Relaxed structures from a DFT study of the reaction N-H* + Si2Cl6 → N-SiCl3* + SiHCl3 (first ligand exchange; SiCl3 = trichlorosilyl) on β-Si3N4(0001) with 6.0 NH2 and 6.0 NH per nm²

They can include metastable forms and reference structures, such as a clean host or a free molecule. Learned potentials proposed many of the starting structures, and made any amorphous part.

A slab (Cl6H45N69Si47), relaxed in r2SCAN+rVV10 with the first 60 atoms held:
167
Lattice="13.1581 0 0 -6.5791 11.3953 0 0 0 27.5" pbc="T T F"
H 10.907 0.976 6
H 6.859 1.361 6
H 1.971 1.461 6
H 4.328 4.775 6
H 0.28 5.159 6
H 8.55 5.26 6
H -2.251 8.573 6
H 6.859 8.958 6
H 1.971 9.058 6
H 4.546 1.866 6.36
H -0.657 2.727 6.36
H 9.269 3.005 6.359
H -2.033 5.664 6.36
H 5.922 6.525 6.36
H 2.689 6.803 6.359
H 4.546 9.463 6.36
H -0.657 10.323 6.36
H -3.89 10.602 6.359
N 8.772 0 7.197
Si 10.487 0.212 7.197
Si 7.731 1.379 7.197
Si 1.52 2.207 7.197
N -0.203 2.392 7.197
N 4.609 2.426 7.197
N 8.752 2.779 7.197
N 2.193 3.798 7.197
Si 3.908 4.011 7.197
Si 1.152 5.177 7.197
Si 8.099 6.006 7.197
N -1.97 6.225 7.197
N 6.376 6.191 7.197
N 2.173 6.577 7.197
N -4.386 7.597 7.197
Si -2.672 7.809 7.197
Si 7.731 8.975 7.197
Si 1.52 9.804 7.197
N -0.203 9.989 7.197
N 4.609 10.023 7.197
N -4.406 10.375 7.197
N 4.386 0 8.649
N 10.985 1.02 8.649
N 1.97 1.372 8.649
N 6.783 1.406 8.649
Si 5.059 1.591 8.649
Si -1.152 2.42 8.649
Si 9.251 3.586 8.649
N -2.193 3.799 8.649
N 4.406 4.818 8.649
N 0.203 5.205 8.649
N 8.549 5.171 8.649
Si -1.52 5.389 8.649
Si 5.427 6.218 8.649
Si 2.672 7.384 8.649
N 4.386 7.597 8.649
N -2.173 8.617 8.649
N 1.97 8.969 8.649
N 6.782 9.003 8.649
Si 5.059 9.188 8.649
Si -1.152 10.017 8.649
Si -3.908 11.183 8.649
Si 10.488 0.205 10.101
Si 7.74 1.39 10.102
Si 1.504 2.204 10.101
N -0.219 2.396 10.094
N 4.618 2.415 10.095
N 8.759 2.793 10.092
N 2.189 3.798 10.123
Si 3.91 3.996 10.098
Si 1.153 5.178 10.096
Si 8.09 6.009 10.101
N -1.962 6.216 10.091
N 6.359 6.187 10.096
N 2.186 6.583 10.102
N -4.384 7.598 10.116
Si -2.666 7.803 10.105
Si 7.741 8.985 10.107
Si 1.502 9.806 10.104
N -0.218 9.978 10.101
N 4.613 10.008 10.103
N -4.396 10.388 10.093
N 2.191 11.389 10.119
N 10.96 1.023 11.542
N 1.966 1.378 11.548
N 6.801 1.421 11.549
N 0.206 5.228 11.549
Si 2.701 7.431 11.507
Si 5.089 1.578 11.552
Si -1.175 2.409 11.55
Si 9.238 3.605 11.556
N 10.96 3.804 11.644
N 4.373 4.821 11.554
N 8.527 5.18 11.553
Si -1.527 5.392 11.555
Si 5.422 6.2 11.555
N -2.169 8.597 11.56
N 1.952 8.969 11.574
N 6.81 9.004 11.567
Si 5.102 9.204 11.566
Si -1.154 9.993 11.575
Si -3.898 11.199 11.551
N -2.179 11.389 11.647
N 4.398 7.602 11.657
N -0.149 2.413 12.915
N 4.582 2.454 12.925
N 8.732 2.752 12.937
N 6.415 6.202 12.943
N -2.014 6.259 12.939
N 4.595 10.092 12.928
N -4.404 10.348 12.933
Si 10.474 0.255 13.027
Si 7.709 1.387 13.034
Si 1.54 2.186 13.019
Si 3.905 4 13.013
Si 1.08 5.069 13.014
Si 8.118 6.007 13.025
N 2.18 6.527 12.993
Si -2.69 7.831 13.034
Si 7.749 8.978 13.047
Si 1.546 9.841 13.045
N -0.147 9.98 12.963
N 8.768 0.027 13.143
N 2.194 3.792 13.145
N 8.763 7.592 13.141
H 3.033 6.267 13.535
H 9.461 2.748 13.648
H -2.423 5.627 13.629
H 1.768 7.26 13.612
H -3.663 10.322 13.634
H 4.259 1.827 13.658
H -0.55 2.952 13.677
H 5.999 6.771 13.674
H -0.533 10.576 13.693
H 4.87 9.647 13.797
H 3.118 8.645 14.134
N 10.911 1.139 14.425
N 6.731 1.326 14.429
N 2.099 1.406 14.441
N 4.262 4.938 14.396
N 0.138 5.118 14.428
N 8.676 5.202 14.439
N -2.307 8.722 14.443
N 2.157 8.887 14.37
H -0.545 5.856 14.529
N 6.898 9.08 14.519
H 1.826 0.455 14.635
H 8.347 4.271 14.644
H 5.201 5.212 14.634
H 11.881 1.244 14.677
H 6.136 2.099 14.676
H -1.36 8.899 14.745
H 6.509 9.94 14.873
H 6.688 8.32 15.145
H 7.088 0.84 15.241
H 10.338 1 15.246
H 3.69 4.849 15.222
H -2.906 8.555 15.239
H 2.118 1.967 15.281
H 0.644 4.985 15.294
H 8.726 5.77 15.273
Cl 4.219 7.757 16.03
Si 2.11 8.843 16.1
Cl 0.203 9.931 16.306
Cl 1.323 7.126 16.999
Cl 8.973 0.915 17.386
Cl 5.187 10.694 17.362
Si 3.155 10.387 17.557
Cl 2.814 9.759 19.468

A slab (Cl6H45N69Si47), relaxed in r2SCAN+rVV10 with the first 60 atoms held:
167
Lattice="13.1581 0 0 -6.5791 11.3953 0 0 0 27.5" pbc="T T F"
H 10.907 0.976 6
H 6.859 1.361 6
H 1.971 1.461 6
H 4.328 4.775 6
H 0.28 5.159 6
H 8.55 5.26 6
H -2.251 8.573 6
H 6.859 8.958 6
H 1.971 9.058 6
H 4.546 1.866 6.36
H -0.657 2.727 6.36
H 9.269 3.005 6.359
H -2.033 5.664 6.36
H 5.922 6.525 6.36
H 2.689 6.803 6.359
H 4.546 9.463 6.36
H -0.657 10.323 6.36
H -3.89 10.602 6.359
N 8.772 0 7.197
Si 10.487 0.212 7.197
Si 7.731 1.379 7.197
Si 1.52 2.207 7.197
N -0.203 2.392 7.197
N 4.609 2.426 7.197
N 8.752 2.779 7.197
N 2.193 3.798 7.197
Si 3.908 4.011 7.197
Si 1.152 5.177 7.197
Si 8.099 6.006 7.197
N -1.97 6.225 7.197
N 6.376 6.191 7.197
N 2.173 6.577 7.197
N -4.386 7.597 7.197
Si -2.672 7.809 7.197
Si 7.731 8.975 7.197
Si 1.52 9.804 7.197
N -0.203 9.989 7.197
N 4.609 10.023 7.197
N -4.406 10.375 7.197
N 4.386 0 8.649
N 10.985 1.02 8.649
N 1.97 1.372 8.649
N 6.783 1.406 8.649
Si 5.059 1.591 8.649
Si -1.152 2.42 8.649
Si 9.251 3.586 8.649
N -2.193 3.799 8.649
N 4.406 4.818 8.649
N 0.203 5.205 8.649
N 8.549 5.171 8.649
Si -1.52 5.389 8.649
Si 5.427 6.218 8.649
Si 2.672 7.384 8.649
N 4.386 7.597 8.649
N -2.173 8.617 8.649
N 1.97 8.969 8.649
N 6.782 9.003 8.649
Si 5.059 9.188 8.649
Si -1.152 10.017 8.649
Si -3.908 11.183 8.649
Si 10.491 0.207 10.1
Si 7.739 1.393 10.103
Si 1.507 2.207 10.101
N -0.218 2.393 10.091
N 4.619 2.41 10.097
N 8.76 2.793 10.094
N 2.192 3.799 10.123
Si 3.913 3.995 10.099
Si 1.155 5.184 10.1
Si 8.088 6.008 10.101
N -1.963 6.215 10.093
N 6.362 6.193 10.093
N 2.179 6.59 10.094
N -4.386 7.599 10.123
Si -2.666 7.799 10.102
Si 7.738 8.987 10.105
Si 1.507 9.806 10.095
N -0.217 9.981 10.105
N 4.607 10.009 10.101
N -4.397 10.388 10.096
N 2.191 11.393 10.129
N 10.967 1.027 11.542
N 1.966 1.378 11.549
N 4.404 4.805 11.548
Si 2.676 7.387 11.547
N 6.8 1.411 11.556
Si 5.082 1.582 11.56
Si -1.164 2.419 11.552
Si 9.246 3.606 11.558
N -2.193 3.81 11.649
N 0.214 5.23 11.55
N 8.527 5.176 11.553
Si -1.508 5.398 11.561
Si 5.418 6.201 11.55
N -2.173 8.6 11.556
N 1.965 8.972 11.562
N 6.794 9.008 11.561
Si 5.078 9.188 11.559
Si -1.161 9.992 11.573
Si -3.907 11.199 11.557
N 4.387 7.594 11.65
N -2.183 11.387 11.662
N -0.147 2.423 12.921
N 4.579 2.455 12.937
N 8.744 2.74 12.939
N 6.418 6.205 12.935
N -2.011 6.27 12.943
N 4.571 10.072 12.937
N -4.421 10.34 12.94
Si 10.494 0.262 13.026
Si 7.715 1.384 13.031
Si 1.546 2.209 13.014
Si 3.904 4.016 13.012
Si 1.13 5.144 13.018
Si 8.115 6 13.022
N 2.182 6.525 12.961
Si -2.697 7.834 13.026
Si 7.734 8.965 13.024
Si 1.54 9.862 12.975
N -0.146 9.976 12.976
N 8.782 0.015 13.177
N 2.2 3.802 13.15
N 8.757 7.59 13.151
H 3.006 6.328 13.543
H 4.179 1.827 13.634
H 9.491 2.702 13.634
H -0.477 3.104 13.608
H -2.398 5.636 13.64
H -3.665 10.288 13.625
H 6.012 6.785 13.662
H -0.501 10.642 13.666
H 5.005 9.696 13.777
H 1.94 7.872 14.076
H 3.202 8.935 14.179
N 10.918 1.192 14.399
N 6.724 1.28 14.424
N 2.12 1.406 14.426
N 4.308 4.942 14.409
N 0.122 5.033 14.403
N 8.671 5.194 14.435
N -2.337 8.783 14.414
N 2.195 8.85 14.386
H 11.89 1.438 14.512
N 6.769 8.977 14.46
H 1.837 0.454 14.599
H 6.064 2.016 14.618
H 8.37 4.25 14.623
H 5.279 5.106 14.624
H -0.507 5.808 14.56
H -1.373 8.896 14.689
H 6.544 9.856 14.907
H 3.792 4.709 15.248
H 6.991 8.302 15.177
H -2.88 8.527 15.228
H 10.534 0.835 15.265
H 7.171 0.937 15.264
H 2.104 1.958 15.273
H 0.641 4.861 15.256
H 8.728 5.746 15.279
Cl 0.18 7.814 16.218
Si 2.053 8.951 16.211
Cl 4.043 10.002 16.36
Cl 1.111 10.617 17.021
Cl 5.097 6.893 17.113
Cl 2.26 5.368 17.395
Si 3.103 7.256 17.498
Cl 2.94 7.879 19.435

A slab (Cl6H45N69Si47), relaxed in r2SCAN+rVV10 with the first 60 atoms held:
167
Lattice="13.1581 0 0 -6.5791 11.3953 0 0 0 27.5" pbc="T T F"
H 10.907 0.976 6
H 6.859 1.361 6
H 1.971 1.461 6
H 4.328 4.775 6
H 0.28 5.159 6
H 8.55 5.26 6
H -2.251 8.573 6
H 6.859 8.958 6
H 1.971 9.058 6
H 4.546 1.866 6.36
H -0.657 2.727 6.36
H 9.269 3.005 6.359
H -2.033 5.664 6.36
H 5.922 6.525 6.36
H 2.689 6.803 6.359
H 4.546 9.463 6.36
H -0.657 10.323 6.36
H -3.89 10.602 6.359
N 8.772 0 7.197
Si 10.487 0.212 7.197
Si 7.731 1.379 7.197
Si 1.52 2.207 7.197
N -0.203 2.392 7.197
N 4.609 2.426 7.197
N 8.752 2.779 7.197
N 2.193 3.798 7.197
Si 3.908 4.011 7.197
Si 1.152 5.177 7.197
Si 8.099 6.006 7.197
N -1.97 6.225 7.197
N 6.376 6.191 7.197
N 2.173 6.577 7.197
N -4.386 7.597 7.197
Si -2.672 7.809 7.197
Si 7.731 8.975 7.197
Si 1.52 9.804 7.197
N -0.203 9.989 7.197
N 4.609 10.023 7.197
N -4.406 10.375 7.197
N 4.386 0 8.649
N 10.985 1.02 8.649
N 1.97 1.372 8.649
N 6.783 1.406 8.649
Si 5.059 1.591 8.649
Si -1.152 2.42 8.649
Si 9.251 3.586 8.649
N -2.193 3.799 8.649
N 4.406 4.818 8.649
N 0.203 5.205 8.649
N 8.549 5.171 8.649
Si -1.52 5.389 8.649
Si 5.427 6.218 8.649
Si 2.672 7.384 8.649
N 4.386 7.597 8.649
N -2.173 8.617 8.649
N 1.97 8.969 8.649
N 6.782 9.003 8.649
Si 5.059 9.188 8.649
Si -1.152 10.017 8.649
Si -3.908 11.183 8.649
N 8.771 -0.001 10.126
Si 10.491 0.207 10.1
Si 7.74 1.394 10.102
Si 1.506 2.206 10.103
N -0.219 2.392 10.094
N 4.619 2.41 10.094
N 8.76 2.795 10.094
N 2.191 3.797 10.124
Si 3.913 3.995 10.1
Si 1.156 5.183 10.1
Si 8.089 6.01 10.101
N -1.963 6.214 10.093
N 6.362 6.191 10.095
N 2.177 6.59 10.092
N -4.387 7.6 10.122
Si -2.667 7.799 10.103
Si 7.735 8.988 10.109
Si 1.507 9.808 10.093
N -0.217 9.981 10.101
N 4.607 10.008 10.101
N -4.399 10.39 10.098
N 10.964 1.025 11.544
Si 5.415 6.2 11.55
Si 2.678 7.393 11.539
N 1.961 1.378 11.554
N 6.803 1.416 11.554
Si 5.084 1.579 11.553
Si -1.167 2.413 11.554
Si 9.249 3.611 11.554
N -2.19 3.808 11.645
N 4.399 4.803 11.553
N 0.217 5.234 11.554
N 8.531 5.182 11.554
Si -1.505 5.394 11.558
N 4.387 7.593 11.637
N -2.169 8.594 11.559
N 1.967 8.978 11.559
N 6.795 9.012 11.571
Si 5.074 9.188 11.563
Si -1.163 9.991 11.565
Si -3.906 11.201 11.559
N -2.182 11.386 11.653
N -0.15 2.415 12.926
N 4.574 2.449 12.924
N 8.748 2.746 12.935
N 6.42 6.211 12.931
N -2.007 6.258 12.941
N -4.4 10.338 12.949
Si 10.488 0.246 13.023
Si 7.714 1.395 13.033
Si 1.544 2.212 13.019
Si 3.903 4.005 13.017
Si 1.133 5.154 13.021
Si 8.116 6.006 13.025
N 2.195 6.529 12.961
Si -2.684 7.823 13.031
Si 7.745 8.968 13.033
Si 1.531 9.866 12.976
N -0.153 9.977 12.964
N 4.559 10.054 12.955
N 8.768 7.592 13.145
N 8.775 0.021 13.177
N 2.195 3.808 13.158
H 3.023 6.344 13.539
H 4.208 1.821 13.638
H 9.487 2.729 13.636
H -0.504 3.061 13.631
H -2.391 5.624 13.64
H -3.629 10.273 13.616
H 5.944 6.62 13.727
H 5.209 9.819 13.719
H -0.516 10.613 13.674
H 2.012 7.863 14.026
H 3.232 8.947 14.1
N 2.224 8.86 14.338
N 10.932 1.131 14.415
N 6.728 1.333 14.423
N 2.119 1.412 14.43
N 4.332 4.879 14.428
N 0.138 5.08 14.42
N 8.657 5.198 14.444
N -2.299 8.727 14.439
N 6.805 9.138 14.466
H 1.874 0.448 14.592
H 11.901 1.328 14.609
H 6.083 2.079 14.623
H 8.346 4.257 14.631
H -0.5 5.847 14.579
H 5.293 4.994 14.706
H -1.345 8.91 14.713
H 6.455 8.388 15.041
H 6.913 9.974 15.021
H 3.727 4.821 15.233
H 7.104 0.905 15.257
H 10.399 0.983 15.259
H 2.119 1.953 15.282
H 0.65 4.882 15.269
H 8.694 5.758 15.284
H -2.86 8.509 15.251
Cl 4.166 7.754 16.131
Si 2.164 8.869 16.164
Cl 0.285 10.005 16.278
Cl 1.254 7.175 16.952
Cl 9.033 0.97 17.428
Cl 5.237 10.713 17.395
Si 3.207 10.45 17.579
Cl 2.832 9.774 19.466

A slab (Cl6H45N69Si47), relaxed in r2SCAN+rVV10 with the first 60 atoms held:
167
Lattice="13.1581 0 0 -6.5791 11.3953 0 0 0 27.5" pbc="T T F"
H 10.907 0.976 6
H 6.859 1.361 6
H 1.971 1.461 6
H 4.328 4.775 6
H 0.28 5.159 6
H 8.55 5.26 6
H -2.251 8.573 6
H 6.859 8.958 6
H 1.971 9.058 6
H 4.546 1.866 6.36
H -0.657 2.727 6.36
H 9.268 3.005 6.359
H -2.033 5.664 6.36
H 5.922 6.525 6.36
H 2.69 6.803 6.359
H 4.546 9.463 6.36
H -0.657 10.323 6.36
H -3.89 10.602 6.359
N 8.772 0 7.197
Si 10.487 0.212 7.197
Si 7.731 1.378 7.197
Si 1.52 2.207 7.197
N -0.203 2.392 7.197
N 4.609 2.426 7.197
N 8.752 2.779 7.197
N 2.193 3.798 7.197
Si 3.908 4.011 7.197
Si 1.152 5.177 7.197
Si 8.099 6.006 7.197
N -1.97 6.225 7.197
N 6.376 6.19 7.197
N 2.173 6.577 7.197
N -4.386 7.597 7.197
Si -2.672 7.809 7.197
Si 7.731 8.975 7.197
Si 1.52 9.804 7.197
N -0.203 9.989 7.197
N 4.609 10.023 7.197
N -4.406 10.375 7.197
N 4.386 0 8.649
N 10.985 1.02 8.649
N 1.97 1.372 8.649
N 6.782 1.406 8.649
Si 5.059 1.591 8.649
Si -1.152 2.42 8.649
Si 9.251 3.586 8.649
N -2.193 3.798 8.649
N 4.406 4.818 8.649
N 0.203 5.205 8.649
N 8.549 5.171 8.649
Si -1.52 5.39 8.649
Si 5.427 6.218 8.649
Si 2.672 7.384 8.649
N 4.386 7.597 8.649
N -2.173 8.617 8.649
N 1.97 8.969 8.649
N 6.782 9.003 8.649
Si 5.059 9.188 8.649
Si -1.152 10.017 8.649
Si -3.908 11.183 8.649
N 8.772 0 10.131
Si 10.493 0.2 10.102
Si 7.738 1.39 10.101
Si 1.506 2.208 10.102
N -0.219 2.391 10.095
N 4.617 2.413 10.095
N 8.76 2.792 10.094
N 2.193 3.798 10.13
Si 3.914 3.998 10.102
Si 1.159 5.189 10.102
Si 8.085 6.006 10.102
N -1.962 6.212 10.095
N 6.36 6.19 10.095
N 2.181 6.591 10.095
N -4.386 7.597 10.131
Si -2.665 7.798 10.102
Si 7.738 8.987 10.102
Si 1.506 9.805 10.103
N -0.219 9.989 10.096
N 4.617 10.009 10.095
N -4.398 10.389 10.095
N 10.991 1.001 11.557
N 1.952 1.377 11.557
N 6.795 1.42 11.555
Si 5.075 1.588 11.558
Si -1.163 2.407 11.556
Si 9.248 3.602 11.555
N -2.192 3.798 11.647
N 4.41 4.801 11.555
N 0.216 5.217 11.556
N 8.531 5.174 11.556
Si -1.503 5.384 11.555
Si 5.415 6.206 11.556
Si 2.666 7.4 11.557
N 4.385 7.597 11.65
N -2.168 8.6 11.557
N 1.951 8.973 11.558
N 6.795 9.015 11.557
Si 5.075 9.183 11.557
Si -1.163 10.006 11.558
Si -3.913 11.199 11.557
N 4.385 0.001 11.652
N -0.159 2.418 12.939
N 4.564 2.456 12.941
N 8.758 2.724 12.936
N -2.017 6.249 12.937
N 6.422 6.217 12.938
N 2.171 6.525 12.939
N -0.158 10.018 12.94
N 4.564 10.048 12.94
N -4.406 10.321 12.938
Si 10.478 0.226 13.02
Si 7.728 1.362 13.014
Si 1.535 2.21 13.019
Si 3.895 4.028 13.019
Si 1.143 5.162 13.02
Si 8.116 6.006 13.019
Si -2.683 7.82 13.016
Si 7.723 8.958 13.02
Si 1.537 9.805 13.021
N 8.774 -0.001 13.18
N 2.192 3.798 13.182
N 8.772 7.595 13.184
H 4.148 1.822 13.623
H 9.517 2.674 13.615
H -0.499 3.095 13.622
H -2.431 5.615 13.62
H 2.928 6.478 13.621
H 6.081 6.893 13.621
H 4.149 9.416 13.623
H -3.65 10.277 13.62
H -0.495 10.697 13.623
N 10.913 1.128 14.429
N 6.729 1.298 14.422
N 2.096 1.377 14.426
N 4.328 4.94 14.42
N 0.144 5.089 14.429
N 8.678 5.173 14.426
N -2.241 8.718 14.427
N 6.725 8.888 14.43
N 2.095 8.977 14.432
H 6.073 2.056 14.547
H 1.77 0.432 14.57
H 11.892 1.334 14.569
H 8.382 4.216 14.554
H 5.307 5.145 14.556
H -0.519 5.837 14.569
H 1.785 8.026 14.566
H -1.26 8.924 14.556
H 6.058 9.634 14.569
H 10.475 0.809 15.282
H 7.244 1.113 15.273
H 2.063 1.916 15.28
H 3.897 4.621 15.276
H 0.643 4.873 15.281
H 8.623 5.703 15.285
H -2.661 8.379 15.282
H 7.22 8.669 15.283
H 2.02 9.514 15.285
Cl -2.232 11.245 16.558
Cl 6.491 3.776 17.005
Cl 3.273 3.408 17.767
Cl 7.355 0.069 17.965
Si 5.378 0.553 18.147
Si 5.181 2.878 18.275
Cl -1.928 11.136 19.867
Cl 5.559 3.497 20.175

A slab (Cl3H44N69Si46), relaxed in r2SCAN+rVV10 with the first 60 atoms held:
162
Lattice="13.1581 0 0 -6.5791 11.3953 0 0 0 27.5" pbc="T T F"
H 10.907 0.976 6
H 6.859 1.361 6
H 1.971 1.461 6
H 4.328 4.775 6
H 0.28 5.159 6
H 8.55 5.26 6
H -2.251 8.573 6
H 6.859 8.958 6
H 1.971 9.058 6
H 4.546 1.866 6.36
H -0.657 2.727 6.36
H 9.269 3.005 6.359
H -2.033 5.664 6.36
H 5.922 6.525 6.36
H 2.689 6.803 6.359
H 4.546 9.463 6.36
H -0.657 10.323 6.36
H -3.89 10.602 6.359
N 8.772 0 7.197
Si 10.487 0.212 7.197
Si 7.731 1.379 7.197
Si 1.52 2.207 7.197
N -0.203 2.392 7.197
N 4.609 2.426 7.197
N 8.752 2.779 7.197
N 2.193 3.798 7.197
Si 3.908 4.011 7.197
Si 1.152 5.177 7.197
Si 8.099 6.006 7.197
N -1.97 6.225 7.197
N 6.376 6.191 7.197
N 2.173 6.577 7.197
N -4.386 7.597 7.197
Si -2.672 7.809 7.197
Si 7.731 8.975 7.197
Si 1.52 9.804 7.197
N -0.203 9.989 7.197
N 4.609 10.023 7.197
N -4.406 10.375 7.197
N 4.386 0 8.649
N 10.985 1.02 8.649
N 1.97 1.372 8.649
N 6.783 1.406 8.649
Si 5.059 1.591 8.649
Si -1.152 2.42 8.649
Si 9.251 3.586 8.649
N -2.193 3.799 8.649
N 4.406 4.818 8.649
N 0.203 5.205 8.649
N 8.549 5.171 8.649
Si -1.52 5.389 8.649
Si 5.427 6.218 8.649
Si 2.672 7.384 8.649
N 4.386 7.597 8.649
N -2.173 8.617 8.649
N 1.97 8.969 8.649
N 6.782 9.003 8.649
Si 5.059 9.188 8.649
Si -1.152 10.017 8.649
Si -3.908 11.183 8.649
Si 10.492 0.201 10.103
Si 7.738 1.391 10.103
Si 1.505 2.208 10.102
N -0.22 2.392 10.096
N 4.618 2.414 10.094
N 8.762 2.791 10.094
N 2.192 3.799 10.13
Si 3.914 3.998 10.101
Si 1.158 5.188 10.102
Si 8.087 6.007 10.102
N -1.961 6.212 10.094
N 6.361 6.19 10.093
N 2.182 6.59 10.094
N -4.385 7.597 10.13
Si -2.664 7.797 10.103
Si 7.74 8.987 10.102
Si 1.504 9.803 10.103
N -0.22 9.988 10.094
N 4.616 10.009 10.096
N -4.4 10.39 10.094
N 2.192 11.392 10.134
Si 2.675 7.399 11.548
N 4.382 0.003 11.641
N 10.988 1 11.559
N 1.95 1.378 11.556
N 6.796 1.423 11.555
Si 5.077 1.587 11.554
Si -1.164 2.407 11.558
Si 9.247 3.602 11.556
N -2.192 3.798 11.648
N 4.41 4.802 11.555
N 0.217 5.227 11.558
N 8.532 5.175 11.556
Si -1.506 5.386 11.557
Si 5.421 6.204 11.555
N 4.39 7.597 11.648
N -2.168 8.6 11.556
N 1.942 8.967 11.566
N 6.798 9.017 11.556
Si 5.08 9.184 11.555
Si -1.171 10.009 11.552
Si -3.915 11.201 11.555
N -0.157 2.423 12.938
N 4.563 2.45 12.936
N 8.754 2.725 12.937
N 6.425 6.219 12.937
N -2.017 6.253 12.936
N 2.203 6.514 12.946
N -0.168 10.039 12.932
N 4.559 10.051 12.933
N -4.404 10.325 12.937
Si 10.476 0.231 13.028
Si 7.717 1.37 13.026
Si 1.537 2.209 13.022
Si 3.901 4.018 13.017
Si 1.142 5.155 13.021
Si 8.12 6.007 13.021
Si -2.68 7.826 13.023
Si 7.727 8.962 13.021
Si 1.519 9.832 13.011
N 8.769 0.003 13.189
N 2.195 3.799 13.178
N -4.385 7.598 13.181
H 4.154 1.817 13.623
H 9.503 2.689 13.627
H -0.504 3.087 13.629
H -2.422 5.621 13.626
H 3.013 6.361 13.555
H 6.084 6.898 13.617
H -3.65 10.285 13.623
H -0.515 10.712 13.616
H 4.251 9.414 13.661
H 1.874 7.869 14.069
N 10.917 1.122 14.433
N 6.715 1.298 14.423
N 2.101 1.382 14.428
N 4.328 4.94 14.412
N 0.148 5.109 14.429
N 8.68 5.177 14.427
N -2.237 8.727 14.428
N 1.948 8.86 14.388
N 6.731 8.891 14.429
H 1.792 0.432 14.571
H 11.894 1.328 14.579
H 6.053 2.043 14.579
H 8.364 4.23 14.575
H 5.301 5.165 14.559
H -0.508 5.866 14.556
H -1.256 8.913 14.575
H 6.1 9.657 14.615
H 10.463 0.824 15.286
H 7.175 1.01 15.274
H 2.052 1.919 15.282
H 3.871 4.673 15.272
H 0.653 4.929 15.286
H 8.647 5.716 15.281
H -2.674 8.411 15.284
H 7.206 8.602 15.272
Si 2.135 8.952 16.033
Cl 3.927 8.157 16.634
Cl 2.073 10.864 16.763
Cl 0.692 7.887 17.032

A slab (Cl3H44N69Si46), relaxed in r2SCAN+rVV10 with the first 60 atoms held:
162
Lattice="13.1581 0 0 -6.5791 11.3953 0 0 0 27.5" pbc="T T F"
H 10.907 0.976 6
H 6.859 1.361 6
H 1.971 1.461 6
H 4.328 4.775 6
H 0.28 5.159 6
H 8.55 5.26 6
H -2.251 8.573 6
H 6.859 8.958 6
H 1.971 9.058 6
H 4.546 1.866 6.36
H -0.657 2.727 6.36
H 9.269 3.005 6.359
H -2.033 5.664 6.36
H 5.922 6.525 6.36
H 2.689 6.803 6.359
H 4.546 9.463 6.36
H -0.657 10.323 6.36
H -3.89 10.602 6.359
N 8.772 0 7.197
Si 10.487 0.212 7.197
Si 7.731 1.379 7.197
Si 1.52 2.207 7.197
N -0.203 2.392 7.197
N 4.609 2.426 7.197
N 8.752 2.779 7.197
N 2.193 3.798 7.197
Si 3.908 4.011 7.197
Si 1.152 5.177 7.197
Si 8.099 6.006 7.197
N -1.97 6.225 7.197
N 6.376 6.191 7.197
N 2.173 6.577 7.197
N -4.386 7.597 7.197
Si -2.672 7.809 7.197
Si 7.731 8.975 7.197
Si 1.52 9.804 7.197
N -0.203 9.989 7.197
N 4.609 10.023 7.197
N -4.406 10.375 7.197
N 4.386 0 8.649
N 10.985 1.02 8.649
N 1.97 1.372 8.649
N 6.783 1.406 8.649
Si 5.059 1.591 8.649
Si -1.152 2.42 8.649
Si 9.251 3.586 8.649
N -2.193 3.799 8.649
N 4.406 4.818 8.649
N 0.203 5.205 8.649
N 8.549 5.171 8.649
Si -1.52 5.389 8.649
Si 5.427 6.218 8.649
Si 2.672 7.384 8.649
N 4.386 7.597 8.649
N -2.173 8.617 8.649
N 1.97 8.969 8.649
N 6.782 9.003 8.649
Si 5.059 9.188 8.649
Si -1.152 10.017 8.649
Si -3.908 11.183 8.649
Si 10.492 0.201 10.103
Si 7.738 1.39 10.103
Si 1.505 2.208 10.102
N -0.22 2.392 10.095
N 4.617 2.414 10.094
N 8.762 2.791 10.094
N 2.192 3.799 10.131
Si 3.914 3.998 10.101
Si 1.158 5.188 10.102
Si 8.087 6.006 10.102
N -1.961 6.212 10.095
N 6.361 6.19 10.093
N 2.182 6.59 10.094
N -4.385 7.597 10.128
Si -2.665 7.797 10.102
Si 7.739 8.987 10.102
Si 1.504 9.803 10.103
N -0.22 9.988 10.095
N 4.615 10.009 10.095
N -4.4 10.39 10.094
N 2.192 11.392 10.134
Si 2.676 7.399 11.547
N 4.382 0.003 11.643
N 10.989 1.001 11.558
N 1.95 1.379 11.556
N 6.796 1.422 11.556
Si 5.077 1.586 11.555
Si -1.164 2.408 11.558
Si 9.247 3.602 11.557
N -2.192 3.8 11.648
N 4.411 4.801 11.555
N 0.218 5.228 11.559
N 8.532 5.175 11.556
Si -1.505 5.388 11.558
Si 5.421 6.203 11.555
N 4.391 7.597 11.647
N -2.17 8.601 11.556
N 1.943 8.967 11.565
N 6.797 9.017 11.556
Si 5.08 9.185 11.554
Si -1.171 10.008 11.553
Si -3.916 11.201 11.556
N -0.155 2.426 12.936
N 4.566 2.449 12.937
N 8.753 2.726 12.937
N 6.424 6.218 12.937
N -2.016 6.255 12.938
N 2.207 6.514 12.946
N -0.167 10.036 12.934
N 4.557 10.051 12.932
N -4.408 10.326 12.938
Si 10.476 0.232 13.027
Si 7.717 1.37 13.027
Si 1.538 2.21 13.022
Si 3.903 4.017 13.017
Si 1.144 5.157 13.022
Si 8.12 6.007 13.021
Si -2.682 7.828 13.023
Si 7.724 8.962 13.022
Si 1.52 9.831 13.011
N 8.769 0.003 13.187
N 2.197 3.8 13.178
N -4.387 7.598 13.181
H 4.159 1.817 13.625
H 9.502 2.689 13.628
H -0.503 3.09 13.628
H -2.42 5.623 13.629
H 3.02 6.357 13.551
H 6.082 6.895 13.618
H -3.654 10.285 13.624
H -0.516 10.707 13.619
H 4.24 9.415 13.657
H 1.905 7.869 14.056
N 10.92 1.126 14.428
N 6.72 1.294 14.428
N 2.101 1.384 14.428
N 4.33 4.938 14.412
N 0.152 5.113 14.431
N 8.68 5.178 14.428
N -2.248 8.732 14.427
N 1.965 8.86 14.383
N 6.724 8.891 14.429
H 1.791 0.434 14.574
H 11.898 1.335 14.566
H 6.06 2.039 14.592
H 8.365 4.231 14.579
H 5.301 5.163 14.566
H -0.503 5.871 14.562
H -1.267 8.914 14.586
H 6.098 9.661 14.61
H 10.477 0.819 15.283
H 7.189 1.008 15.276
H 2.058 1.923 15.282
H 3.861 4.685 15.27
H 0.654 4.921 15.288
H 8.651 5.719 15.281
H -2.692 8.42 15.279
H 7.201 8.607 15.273
Si 2.047 8.936 16.038
Cl 3.686 7.92 16.73
Cl 2.172 10.848 16.762
Cl 0.429 8.074 16.965
